Relaxed point defects in HgZn2Te3 (Cc)

Each is one defect in a periodic cell, named by the atoms that it adds and removes. Nearby atoms may have rearranged, and its site needn't be the most stable one. Unless it was free, the lattice is the bulk crystal's, which may come from another functional.

One interstitial C atom (CHg8Te24Zn16, charge +3, atomic moments summing to 0.5 μB), relaxed in r2SCAN+rVV10:
49
Lattice="-6.3148 6.6098 7.174 -6.3148 -6.6098 7.174 8.904 6.6098 7.1857" pbc="T T T"
Te 0.112 1.231 2.699
Hg -1.177 -1.043 3.635
Zn -1.197 3.274 3.625
Te -5.156 1.106 6.246
Te -1.154 3.426 6.242
Te -4.931 -3.101 6.305
Te -1.153 -1.184 6.422
Te 2.562 5.379 6.437
Te -5.024 5.399 6.529
Hg -2.487 1.151 7.112
Zn 1.307 3.209 7.138
Zn -6.255 -1.043 7.205
Zn -6.298 3.221 7.217
Zn -2.478 5.455 7.176
Zn 5.041 5.539 7.183
Te -2.39 -3.407 9.82
Te -6.426 -1.151 9.825
Te 1.512 2.888 9.836
Te -2.586 5.467 9.805
Te 5.087 5.61 9.808
C 2.59 1.078 9.932
Te -2.653 1.221 9.923
Te -6.295 3.21 9.851
Te 1.421 7.88 9.863
Zn -3.725 7.697 10.657
Hg -3.766 -1.184 10.822
Zn -0.293 1.054 10.838
Zn -3.825 3.376 10.816
Zn 3.851 7.674 10.841
Zn 3.975 3.615 10.911
Zn -7.053 1.039 10.965
Hg -0.16 5.914 11.01
Zn -0.127 9.569 11.032
Te -3.832 7.724 13.292
Te -7.773 1.083 13.417
Te -0.089 1.066 13.409
Te -3.726 3.494 13.44
Te 0.13 10.084 13.526
Te 0.134 5.347 13.667
Hg -5.069 1.166 14.161
Hg 2.577 1.227 14.22
Zn -1.273 3.224 14.284
Zn -4.98 5.62 14.321
Hg -1.218 7.743 14.289
Zn -8.764 3.327 14.354
Te -1.023 2.972 16.916
Te -4.828 5.889 16.99
Te -1.636 7.771 17.148
Hg -2.077 5.05 18.236

One interstitial Co atom (CoHg8Te24Zn16, charge +3, atomic moments summing to 2 μB), loosely relaxed in r2SCAN+rVV10:
49
Lattice="-6.3148 6.6098 7.174 -6.3148 -6.6098 7.174 8.904 6.6098 7.1857" pbc="T T T"
Te 0.071 1.171 2.758
Hg -1.364 -1.152 3.669
Te -5.133 1.054 6.244
Te -1.137 3.407 6.25
Te -4.933 -3.1 6.258
Te -1.166 -1.246 6.443
Te -4.98 5.399 6.445
Te 2.63 5.356 6.391
Hg -2.466 1.119 7.14
Zn -2.397 5.512 7.135
Zn -6.328 -1.082 7.196
Zn 1.332 3.25 7.186
Zn 5.118 5.496 7.201
Co -5.043 5.512 9.1
Te -6.372 -1.084 9.826
Te 1.385 3.092 9.831
Te -6.219 3.17 9.834
Te -2.513 5.528 9.842
Te 4.957 5.527 9.831
Te -2.426 -3.449 9.854
Te 1.349 7.895 9.935
Te -2.461 1.229 9.964
Hg -3.697 -1.135 10.743
Zn -7.583 -3.177 10.801
Zn -7.595 0.994 10.832
Zn 0.014 1.086 10.805
Zn -3.708 3.345 10.819
Zn 3.828 3.369 10.805
Zn -3.714 7.719 10.814
Zn 3.82 7.695 10.801
Hg 0.455 5.469 10.855
Te -7.619 1.104 13.438
Te -0.093 1.077 13.438
Te -3.667 3.47 13.45
Te -3.85 7.683 13.431
Te 0.135 10.06 13.45
Te 0.075 5.375 13.618
Hg 2.57 1.265 14.17
Hg -4.918 1.119 14.267
Hg -1.181 7.765 14.313
Zn 2.598 9.804 14.317
Zn -8.793 3.243 14.394
Zn -1.216 3.245 14.405
Zn -4.981 5.524 14.404
Te -5.132 5.525 17.048
Te -1.118 3.124 17.063
Te -1.141 7.891 17.167
Hg -2.411 5.495 17.673
Zn -6.29 3.357 17.987

One interstitial Co atom (CoHg8Te24Zn16, charge +1, atomic moments summing to 1.9 μB), relaxed in r2SCAN+rVV10:
49
Lattice="-6.3148 6.6098 7.174 -6.3148 -6.6098 7.174 8.904 6.6098 7.1857" pbc="T T T"
Te 0.075 1.291 2.762
Hg -1.144 -1.107 3.374
Te -5.228 1.083 6.23
Te -4.976 -3.148 6.264
Te -1.236 -1.277 6.324
Te -1.152 3.481 6.256
Te -5.019 5.385 6.369
Te 2.605 5.386 6.403
Hg -2.586 1.202 6.986
Zn -6.331 -1.112 7.213
Zn -6.318 3.275 7.198
Zn 1.32 3.261 7.214
Zn -2.538 5.521 7.188
Zn 5.084 5.514 7.222
Co -0.688 -0.027 8.572
Te -6.429 -1.073 9.842
Te -6.192 3.128 9.844
Te -2.584 5.557 9.819
Te -2.409 -3.468 9.859
Te 1.394 3.141 9.857
Te 5.026 5.536 9.861
Te -2.5 1.207 9.969
Te 1.354 7.838 9.958
Hg 0.091 5.465 10.715
Zn -7.585 -3.239 10.785
Hg -3.774 -1.2 10.763
Zn -7.583 1.101 10.795
Zn 0.088 1.072 10.824
Zn -3.747 3.448 10.798
Zn 3.847 3.385 10.812
Zn -3.776 7.7 10.792
Zn 3.824 7.695 10.785
Zn 0.049 9.935 10.816
Te -7.67 1.072 13.42
Te -0.093 1.084 13.431
Te -3.694 3.481 13.441
Te -3.854 7.704 13.427
Te 0.122 10.081 13.449
Te 0.102 5.365 13.545
Hg -4.989 1.156 14.299
Hg 2.592 1.151 14.275
Hg -1.152 7.737 14.265
Zn -8.839 3.21 14.395
Zn -1.222 3.274 14.364
Zn -5.01 5.553 14.398
Te -1.129 3.121 17.007
Te -4.999 5.472 17.098
Te -1.131 7.928 17.101
Hg -2.162 5.521 17.924

One interstitial Co atom (CoHg8Te24Zn16, charge -1, atomic moments summing to 1.8 μB), relaxed in r2SCAN+rVV10:
49
Lattice="-6.3148 6.6098 7.174 -6.3148 -6.6098 7.174 8.904 6.6098 7.1857" pbc="T T T"
Te 0.087 1.285 2.444
Hg -1.185 -0.946 3.418
Zn -1.165 3.235 3.59
Te -1.181 3.415 6.229
Te -1.187 -1.185 6.292
Te -5.2 1.095 6.276
Te 2.561 5.365 6.357
Te -4.852 -3.071 6.537
Te -4.948 5.369 6.653
Hg -2.516 1.118 7.135
Zn 1.276 3.237 7.107
Zn -6.284 -1.059 7.298
Zn -6.261 3.244 7.302
Zn -2.455 5.451 7.286
Zn 4.969 5.487 7.342
Te 1.357 3.146 9.758
Te -2.365 -3.438 9.924
Te -6.424 -1.082 9.923
Te -6.289 3.159 9.943
Te -2.571 5.521 9.91
Te -2.446 1.29 9.965
Te 4.941 5.426 9.958
Te 1.367 7.855 9.987
Co 2.66 0.949 10.254
Hg -3.701 -1.095 10.677
Zn -3.877 7.717 10.714
Zn -3.801 3.37 10.809
Hg 0.109 5.483 10.804
Zn 3.84 7.647 10.824
Zn -7.567 1.06 10.912
Zn 0.093 9.962 10.884
Zn -0.018 1.089 10.99
Zn 3.859 3.236 11.089
Hg 2.56 1.167 12.797
Te -3.802 7.715 13.363
Te -7.695 1.08 13.519
Te -3.73 3.501 13.459
Te 0.175 10.167 13.501
Te -0.254 1.064 13.622
Te 0.138 5.3 13.622
Hg -1.064 7.761 14.144
Hg -4.987 1.144 14.306
Zn -5.056 5.595 14.3
Zn -8.699 3.34 14.465
Zn -1.312 3.266 14.468
Te -5.195 5.543 16.942
Te -1.077 7.887 17.029
Te -1.121 3.119 17.097
Hg -2.307 5.375 18.168

One interstitial Co atom (CoHg8Te24Zn16, charge -3), relaxed in r2SCAN+rVV10:
49
Lattice="-6.3148 6.6098 7.174 -6.3148 -6.6098 7.174 8.904 6.6098 7.1857" pbc="T T T"
Te 0.122 1.287 2.509
Hg -1.219 -1.186 3.42
Te -4.906 -3.032 6.136
Te -5.089 1.031 6.106
Te -1.078 3.451 6.188
Te -1.283 -1.203 6.321
Te 2.64 5.391 6.283
Zn 5.134 5.494 7.102
Zn -2.303 5.571 7.119
Zn -6.245 -1.057 7.248
Hg -2.469 1.191 7.188
Zn 1.368 3.277 7.182
Te -4.901 5.443 7.337
Te -6.219 3.002 9.566
Te 5.023 5.471 9.721
Te -2.511 -3.538 9.842
Te 1.412 3.23 9.826
Co -5.11 5.452 9.785
Te -2.494 5.511 9.797
Te -6.377 -1.002 9.868
Te -2.58 1.5 9.989
Te 1.411 7.934 9.971
Hg -3.61 -1.043 10.535
Zn -0.09 1.199 10.632
Zn 3.987 7.723 10.644
Zn -7.437 -3.303 10.722
Zn -7.723 1.219 10.744
Zn 3.959 3.245 10.657
Zn -3.877 7.536 10.788
Hg 0.13 5.568 10.859
Zn -4.032 3.611 10.969
Te -0.112 1.083 13.273
Te -7.567 1.177 13.385
Te -3.823 7.698 13.418
Te 0.035 9.968 13.359
Te -3.614 3.526 13.546
Te 0.16 5.431 13.656
Hg 2.658 1.173 13.845
Zn 2.634 9.907 13.855
Hg -4.887 1.147 14.329
Zn -5.123 5.571 14.299
Zn -1.086 3.241 14.383
Zn -8.823 3.272 14.396
Hg -1.225 7.757 14.656
Te -5.264 5.673 16.891
Te -0.98 3.208 16.964
Te -1.367 7.474 17.421
Zn -6.352 3.466 17.837
Hg -3.2 4.357 18.672

One interstitial Co atom (CoHg8Te24Zn16, charge -2, atomic moments summing to 1 μB), loosely relaxed in r2SCAN+rVV10:
49
Lattice="-6.3148 6.6098 7.174 -6.3148 -6.6098 7.174 8.904 6.6098 7.1857" pbc="T T T"
Te 0.119 1.246 2.443
Hg -1.274 -0.908 3.456
Zn -1.16 3.175 3.598
Te -1.2 3.383 6.238
Te -1.186 -1.15 6.332
Te -5.264 1.099 6.28
Te 2.504 5.327 6.443
Te -4.856 -3.092 6.612
Te -4.889 5.319 6.57
Zn 1.235 3.153 7.147
Hg -2.595 1.12 7.156
Zn -6.288 -1.073 7.315
Zn -6.254 3.294 7.322
Zn -2.455 5.442 7.316
Zn 4.944 5.475 7.359
Te 1.278 2.856 9.756
Te -6.5 -1.104 9.94
Te -2.464 5.512 9.936
Te -2.302 -3.415 9.952
Te -2.75 1.249 9.982
Te -6.31 3.232 9.968
Te 4.854 5.4 9.988
Te 1.336 7.919 10.002
Co 2.994 1.027 10.26
Hg 0.36 5.346 10.658
Zn -3.813 7.69 10.691
Hg -3.831 -1.236 10.766
Zn -3.845 3.479 10.839
Zn 3.793 7.645 10.823
Zn -7.531 1.089 10.941
Zn -0.373 1.084 10.937
Zn 3.839 3.162 11.173
Hg 2.525 1.076 12.763
Te -3.753 7.712 13.339
Te -7.702 1.094 13.543
Te -3.743 3.535 13.499
Te 0.166 5.254 13.55
Te 0.186 10.207 13.472
Te -0.298 1.042 13.567
Hg -0.973 7.734 14.055
Hg -4.989 1.164 14.324
Zn -5.054 5.654 14.358
Zn -1.296 3.26 14.461
Zn -8.702 3.374 14.497
Te -0.915 8.064 16.921
Te -5.156 5.803 16.978
Te -1.085 3.036 17.08
Zn -6.104 3.546 18.005
Hg -2.137 5.444 17.957

One interstitial Co atom (CoHg8Te24Zn16, atomic moments summing to 1.1 μB), loosely relaxed in r2SCAN+rVV10:
49
Lattice="-6.3148 6.6098 7.174 -6.3148 -6.6098 7.174 8.904 6.6098 7.1857" pbc="T T T"
Te 0.091 1.297 2.788
Hg -1.22 -1.043 3.506
Te -5.271 1.112 6.192
Te -4.95 -3.137 6.271
Te -1.084 -1.406 6.35
Te -1.172 3.444 6.254
Te -4.985 5.385 6.361
Te 2.6 5.381 6.395
Hg -6.264 -5.466 7.126
Hg -2.668 1.07 7.075
Zn -6.328 -1.094 7.191
Zn -6.311 3.302 7.22
Zn 1.283 3.272 7.197
Zn -2.496 5.497 7.177
Zn 5.082 5.534 7.195
Co -0.809 0.057 8.476
Te -6.422 -1.059 9.821
Te 1.413 3.137 9.848
Te -2.581 5.552 9.818
Te 4.998 5.551 9.837
Te -2.424 -3.471 9.865
Te -6.23 3.19 9.861
Te 1.338 7.84 9.931
Te -2.463 1.225 10.117
Hg -3.761 -1.171 10.737
Hg 0.103 5.453 10.709
Zn 3.812 7.723 10.747
Zn -7.566 -3.218 10.801
Zn -7.566 1.112 10.79
Zn 0.063 1.071 10.768
Zn -3.768 3.437 10.778
Zn 3.863 3.387 10.814
Zn -3.761 7.691 10.819
Zn 0.03 9.92 10.815
Te -7.659 1.057 13.416
Te -0.016 1.063 13.413
Te -3.638 3.49 13.434
Te -3.838 7.711 13.447
Te 0.128 10.086 13.448
Te 0.106 5.36 13.541
Hg -4.966 1.18 14.255
Zn -1.178 3.225 14.348
Hg -1.143 7.743 14.281
Zn -8.809 3.194 14.4
Zn -4.981 5.546 14.421
Te -1.117 3.148 17.002
Te -5.089 5.467 17.059
Te -1.134 7.903 17.122
Hg -2.315 5.514 17.887

One interstitial Co atom (CoHg8Te24Zn16, charge +2, atomic moments summing to 2.7 μB), loosely relaxed in r2SCAN+rVV10:
49
Lattice="-6.3148 6.6098 7.174 -6.3148 -6.6098 7.174 8.904 6.6098 7.1857" pbc="T T T"
Te 0.058 1.204 2.731
Hg -1.34 -1.146 3.64
Te -4.951 -3.091 6.249
Te -5.158 1.052 6.238
Te -1.157 3.419 6.242
Te -1.175 -1.248 6.419
Te -5.001 5.392 6.442
Te 2.614 5.353 6.373
Hg -2.486 1.12 7.119
Zn 1.311 3.249 7.17
Zn -2.43 5.512 7.155
Zn 5.083 5.5 7.203
Co -5.079 5.508 9.111
Te -2.443 -3.451 9.844
Te -6.387 -1.079 9.823
Te -6.232 3.142 9.818
Te 1.376 3.089 9.818
Te 4.962 5.53 9.826
Te -2.466 1.23 9.942
Te -2.54 5.53 9.851
Te 1.334 7.898 9.922
Hg -3.712 -1.133 10.735
Zn -7.612 -3.166 10.8
Zn -7.639 0.982 10.841
Zn -0.008 1.084 10.807
Zn -3.729 3.333 10.812
Zn 3.819 3.374 10.8
Hg 0.431 5.47 10.837
Zn -3.753 7.725 10.815
Zn 3.791 7.685 10.803
Te -7.645 1.101 13.439
Te -0.112 1.077 13.431
Te -3.69 3.473 13.438
Te -3.872 7.678 13.427
Te 0.113 10.068 13.438
Te 0.055 5.367 13.596
Hg 2.554 1.263 14.141
Hg -4.939 1.119 14.253
Hg -1.198 7.763 14.29
Zn 2.564 9.801 14.31
Zn -1.246 3.242 14.394
Zn -8.816 3.252 14.388
Zn -5.008 5.519 14.413
Zn 2.544 5.528 14.386
Te -5.141 5.523 17.049
Te -1.142 3.119 17.052
Te -1.162 7.892 17.144
Hg -2.426 5.496 17.667
Zn -6.313 3.358 17.982
